Relaxed surfaces of FeZr3Al4Co8 (Pm-3m)

Miller indices refer to the conventional cell with roughly a = 6.0 Å. A slab's termination, or an adsorbate's site, needn't be the most stable one. Unless it was free, the lattice is the bulk crystal's, which may come from another functional.

A (110) slab (12 Al, 24 Co, 3 Fe and 9 Zr atoms, net moment 27.3 μB), relaxed in r2SCAN with the first 16 atoms held:
48
Lattice="5.9575 0 0 0 8.4252 0 0 0 25.6332" pbc="T T F"
Co 1.418 4.213 11.713
Co 4.54 4.213 11.713
Al 0 2.106 11.814
Zr 2.979 2.106 11.814
Al 0 6.319 11.814
Zr 2.979 6.319 11.814
Co 1.418 0 11.916
Co 4.54 0 11.916
Fe 0 0 13.921
Al 2.979 0 13.921
Co 1.418 2.005 13.921
Co 4.54 2.005 13.921
Zr 0 4.213 13.921
Al 2.979 4.213 13.921
Co 1.418 6.421 13.921
Co 4.54 6.421 13.921
Zr 2.979 2.204 7.487
Zr 2.979 6.221 7.487
Al 0 2.054 7.602
Al 0 6.372 7.602
Co 1.461 0 7.676
Co 4.497 0 7.676
Co 1.245 4.213 7.798
Co 4.712 4.213 7.798
Zr 0 0 9.728
Al 2.979 0 9.668
Co 1.467 2.204 9.657
Co 4.491 2.204 9.657
Al 2.979 4.213 9.661
Co 1.467 6.222 9.657
Co 4.491 6.222 9.657
Fe 0 4.213 9.794
Co 1.382 0 15.994
Co 4.576 0 15.994
Zr 2.979 2.112 16.024
Zr 2.979 6.314 16.024
Al 0 2.1 16.051
Co 1.441 4.213 16.075
Co 4.517 4.213 16.075
Al 0 6.326 16.051
Fe 0 4.213 17.948
Al 2.979 0 18.048
Co 1.488 2.228 18.119
Co 4.47 2.228 18.119
Co 1.488 6.198 18.119
Co 4.47 6.198 18.119
Zr 0 0 18.197
Al 2.979 4.213 18.171

A (100) slab (8 Al, 16 Co, 2 Fe and 6 Zr atoms, net moment 22.3 μB), relaxed in r2SCAN with the first 16 atoms held:
32
Lattice="5.9575 0 0 0 5.9575 0 0 0 25.3538" pbc="T T F"
Co 1.418 1.418 10.335
Co 4.54 1.418 10.335
Co 1.418 4.54 10.335
Co 4.54 4.54 10.335
Al 0 0 11.896
Zr 2.979 0 11.896
Zr 0 2.979 11.896
Al 2.979 2.979 11.896
Co 1.418 1.418 13.458
Co 4.54 1.418 13.458
Co 1.418 4.54 13.458
Co 4.54 4.54 13.458
Fe 0 0 14.875
Al 2.979 0 14.875
Al 0 2.979 14.875
Zr 2.979 2.979 14.875
Co 1.241 1.241 7.522
Co 4.717 1.241 7.522
Co 1.241 4.717 7.522
Co 4.717 4.717 7.522
Zr 2.979 2.979 8.784
Al 2.979 0 8.866
Al 0 2.979 8.866
Fe 0 0 9.071
Co 1.441 1.441 16.371
Co 4.516 1.441 16.371
Co 1.441 4.516 16.371
Co 4.516 4.516 16.371
Al 0 0 17.709
Al 2.979 2.979 17.726
Zr 2.979 0 17.92
Zr 0 2.979 17.92

A (210) slab (16 Al, 32 Co, 4 Fe and 12 Zr atoms, net moment 41.2 μB), relaxed in r2SCAN with the first 24 atoms held:
64
Lattice="5.9575 0 0 0 13.3215 0 0 0 25.0232" pbc="T T F"
Al 0 0 10.863
Zr 2.979 0 10.863
Zr 0 6.661 10.863
Al 2.979 6.661 10.863
Co 1.418 2.03 11.432
Co 4.54 2.03 11.432
Co 1.418 8.755 11.561
Co 4.54 8.755 11.561
Al 0 3.996 12.195
Zr 2.979 3.996 12.195
Fe 0 10.657 12.195
Al 2.979 10.657 12.195
Co 1.418 12.559 12.829
Co 4.54 12.559 12.829
Co 1.418 5.963 12.957
Co 4.54 5.963 12.957
Zr 0 1.332 13.527
Al 2.979 1.332 13.527
Al 0 7.993 13.527
Zr 2.979 7.993 13.527
Co 1.418 10.023 14.096
Co 4.54 10.023 14.096
Co 1.418 3.427 14.225
Co 4.54 3.427 14.225
Co 1.622 9.812 7.601
Co 4.336 9.812 7.601
Co 1.295 3.042 7.738
Co 4.663 3.042 7.738
Zr 2.979 5.279 8.093
Zr 0 11.989 8.141
Al 0 5.126 8.207
Al 2.979 11.954 8.294
Co 1.233 7.374 8.645
Co 4.724 7.374 8.645
Co 1.464 0.784 8.854
Co 4.493 0.784 8.854
Al 2.979 2.663 9.519
Al 0 9.381 9.549
Fe 0 2.646 9.617
Zr 2.979 9.274 9.569
Co 1.501 4.613 10.125
Co 4.457 4.613 10.125
Co 1.383 11.312 10.252
Co 4.574 11.312 10.252
Al 2.979 5.318 14.845
Fe 0 5.355 14.774
Al 0 11.966 14.85
Zr 2.979 11.997 14.813
Co 1.459 7.251 15.525
Co 4.498 7.251 15.525
Co 1.46 0.694 15.627
Co 4.497 0.694 15.627
Al 2.979 9.362 16.104
Al 0 2.718 16.206
Zr 2.979 2.746 16.318
Zr 0 9.289 16.276
Co 1.355 4.766 16.627
Co 4.603 4.766 16.627
Co 1.494 11.416 16.822
Co 4.463 11.416 16.822
Fe 0 13.246 17.292
Al 0 6.532 17.417
Al 2.979 13.244 17.448
Zr 2.979 6.555 17.494

A (211) slab (20 Al, 40 Co, 5 Fe and 15 Zr atoms, net moment 50.6 μB), relaxed in r2SCAN with the first 24 atoms held:
80
Lattice="8.4252 0 0 0 10.3188 0 0 0 27.0434" pbc="T T F"
Co 4.213 9.5 12.247
Al 0 1.72 12.364
Al 4.213 1.72 12.364
Co 0 4.424 12.364
Fe 0 6.879 12.364
Zr 4.213 6.879 12.364
Co 0 9.334 12.364
Co 4.213 4.258 12.482
Co 2.005 7.698 13.522
Co 6.421 7.698 13.522
Zr 2.106 0 13.58
Zr 6.319 0 13.58
Co 2.208 2.621 13.639
Co 6.217 2.621 13.639
Al 2.106 5.159 13.58
Al 6.319 5.159 13.58
Co 0 6.061 14.679
Co 4.213 0.984 14.796
Zr 0 3.44 14.796
Fe 4.213 3.44 14.796
Co 4.213 5.895 14.796
Al 0 8.599 14.796
Al 4.213 8.599 14.796
Co 0 0.818 14.914
Zr 4.213 3.606 7.538
Co 0 5.863 7.545
Co 0 0.835 7.584
Co 4.213 0.859 7.709
Al 0 8.546 7.689
Al 4.213 8.783 7.673
Fe 0 3.421 7.777
Zr 2.215 6.819 8.621
Zr 6.21 6.819 8.621
Al 2.11 1.717 8.687
Al 6.315 1.717 8.687
Co 2.059 4.222 8.708
Co 6.367 4.222 8.708
Co 2.172 9.552 8.695
Co 6.254 9.552 8.695
Co 4.213 2.531 9.845
Fe 4.213 0.042 9.945
Co 0 2.603 9.893
Al 0 5.185 9.95
Co 4.213 7.873 9.919
Zr 0 0.009 9.953
Al 4.213 5.138 10.006
Co 0 7.667 10.004
Co 2.214 0.822 11.084
Co 6.211 0.822 11.084
Co 2.017 6.078 11.138
Co 6.408 6.078 11.138
Al 2.107 8.602 11.098
Al 6.318 8.602 11.098
Zr 2.108 3.433 11.173
Zr 6.317 3.433 11.173
Al 2.13 1.722 15.99
Al 6.296 1.722 15.99
Zr 2.118 6.878 16.011
Zr 6.307 6.878 16.011
Co 2.116 9.506 16.04
Co 6.31 9.506 16.04
Co 2.197 4.222 16.05
Co 6.228 4.222 16.05
Fe 0 10.176 17.011
Co 4.213 2.684 17.101
Al 0 5.141 17.216
Al 4.213 5.17 17.241
Co 0 2.483 17.267
Zr 4.213 0.107 17.446
Co 0 7.704 17.362
Co 4.213 7.689 17.461
Co 1.694 0.839 18.245
Co 6.731 0.839 18.245
Co 2.126 6.118 18.363
Co 6.299 6.118 18.363
Al 2.005 8.7 18.391
Al 6.42 8.7 18.391
Zr 2.154 3.345 18.469
Zr 6.271 3.345 18.469
Co 0 9.967 19.294
